Relaxed surfaces of MgNi (Pm-3m)

Miller indices refer to the conventional cell with roughly a = 3.0 Å. A slab's termination, or an adsorbate's site, needn't be the most stable one. Unless it was free, the lattice is the bulk crystal's, which may come from another functional.

A (110) slab (14 Mg and 14 Ni atoms), relaxed in r2SCAN:
28
Lattice="5.2236 0 0 1.7412 4.9249 0 0 0 27.1152" pbc="T T F"
Mg 0.557 0.401 6.839
Mg 3.665 2.598 6.98
Ni 3.175 0.028 7.367
Ni 1.078 2.993 7.367
Ni 4.523 1.2 9.122
Ni 2.633 3.873 9.122
Mg 1.901 1.351 9.261
Mg 5.228 3.704 9.459
Mg 0.035 0.032 11.381
Mg 3.531 2.503 11.371
Ni 2.616 0.088 11.469
Ni 0.949 2.446 11.469
Ni 4.332 1.242 13.544
Ni 2.609 3.68 13.544
Mg 5.22 3.698 13.507
Mg 1.721 1.224 13.581
Ni 5.992 2.475 15.62
Ni 4.325 4.833 15.62
Mg 3.41 2.418 15.718
Mg 6.906 4.89 15.708
Mg 1.713 1.218 17.629
Mg 5.04 3.571 17.827
Ni 4.308 1.049 17.967
Ni 2.419 3.721 17.967
Ni 5.863 1.929 19.721
Ni 3.766 4.893 19.721
Mg 3.277 2.324 20.109
Mg 6.384 4.521 20.25

A (210) slab (16 Mg and 16 Ni atoms, net moment 1.6 μB), relaxed in r2SCAN:
32
Lattice="3.0158 0 0 0 13.4873 0 0 0 25.1098" pbc="T T F"
Mg 0 0.205 7.208
Ni 1.508 2.058 8.128
Mg 0 4.189 8.223
Ni 1.508 8.421 8.151
Mg 0 10.62 8.385
Ni 1.508 6.168 9.09
Ni 1.508 12.695 9.084
Mg 0 1.238 9.959
Mg 0 8.042 10.074
Ni 1.508 3.358 10.297
Ni 1.508 10.083 10.501
Mg 0 5.355 11.049
Mg 0 12.087 11.139
Ni 1.508 0.599 11.964
Ni 1.508 7.308 12.045
Mg 0 2.721 12.466
Mg 0 9.418 12.643
Ni 1.508 4.83 13.065
Ni 1.508 11.54 13.146
Mg 0 0.052 13.971
Mg 0 6.783 14.061
Ni 1.508 2.055 14.608
Ni 1.508 8.78 14.812
Mg 0 4.097 15.035
Mg 0 10.901 15.151
Ni 1.508 5.971 16.02
Ni 1.508 12.931 16.026
Mg 0 1.519 16.725
Mg 0 7.949 16.886
Ni 1.508 3.718 16.959
Ni 1.508 10.081 16.982
Mg 0 11.934 17.902

A (111) slab (14 Mg and 14 Ni atoms), relaxed in r2SCAN:
28
Lattice="4.2651 0 0 0 7.3873 0 0 0 26.5084" pbc="T T F"
Ni 0 7.303 7.68
Mg 2.133 5.875 7.787
Mg 0 2.495 7.965
Ni 2.133 0.948 8.746
Ni 0 5.027 8.984
Mg 2.133 3.601 9.689
Mg 0 0.038 9.98
Ni 2.133 6.08 10.574
Ni 0 2.513 10.66
Mg 2.133 1.221 11.505
Mg 0 4.922 11.508
Ni 2.133 3.692 12.344
Ni 0 7.386 12.466
Mg 0 2.462 13.254
Mg 2.133 6.156 13.254
Ni 0 4.927 14.043
Ni 2.133 1.232 14.164
Mg 0 0.002 15
Mg 2.133 3.704 15.004
Ni 0 2.412 15.848
Ni 2.133 6.232 15.934
Mg 0 4.887 16.529
Mg 2.133 1.324 16.819
Ni 0 7.285 17.525
Ni 2.133 3.977 17.762
Mg 0 2.429 18.543
Mg 2.133 6.437 18.722
Ni 0 5.009 18.828

A (211) slab (18 Mg and 18 Ni atoms), relaxed in r2SCAN with the first 16 atoms held:
36
Lattice="5.2236 0 0 0 8.5301 0 0 0 25.4009" pbc="T T F"
Mg 0 2.133 10.854
Ni 2.612 2.133 10.854
Mg 0 6.398 10.854
Ni 2.612 6.398 10.854
Ni 0.871 0 12.085
Mg 3.482 0 12.085
Ni 0.871 4.265 12.085
Mg 3.482 4.265 12.085
Mg 1.741 2.133 13.316
Ni 4.353 2.133 13.316
Mg 1.741 6.398 13.316
Ni 4.353 6.398 13.316
Mg 0 0 14.547
Ni 2.612 0 14.547
Mg 0 4.265 14.547
Ni 2.612 4.265 14.547
Mg 0.063 8.529 7.089
Ni 2.638 8.52 7.67
Mg 3.626 2.309 8.263
Mg 3.64 6.211 8.263
Ni 1.018 1.912 8.524
Ni 1.032 6.62 8.518
Ni 4.329 0.002 9.508
Mg 1.684 4.266 9.469
Ni 4.349 4.26 9.74
Mg 1.738 0 9.835
Mg 3.486 2.132 15.566
Ni 0.875 6.403 15.661
Ni 0.895 2.131 15.893
Mg 3.54 6.397 15.932
Ni 4.206 0.221 16.877
Ni 4.192 4.042 16.883
Mg 1.583 4.451 17.138
Mg 1.598 8.353 17.138
Ni 2.586 2.143 17.731
Mg 5.161 2.134 18.312
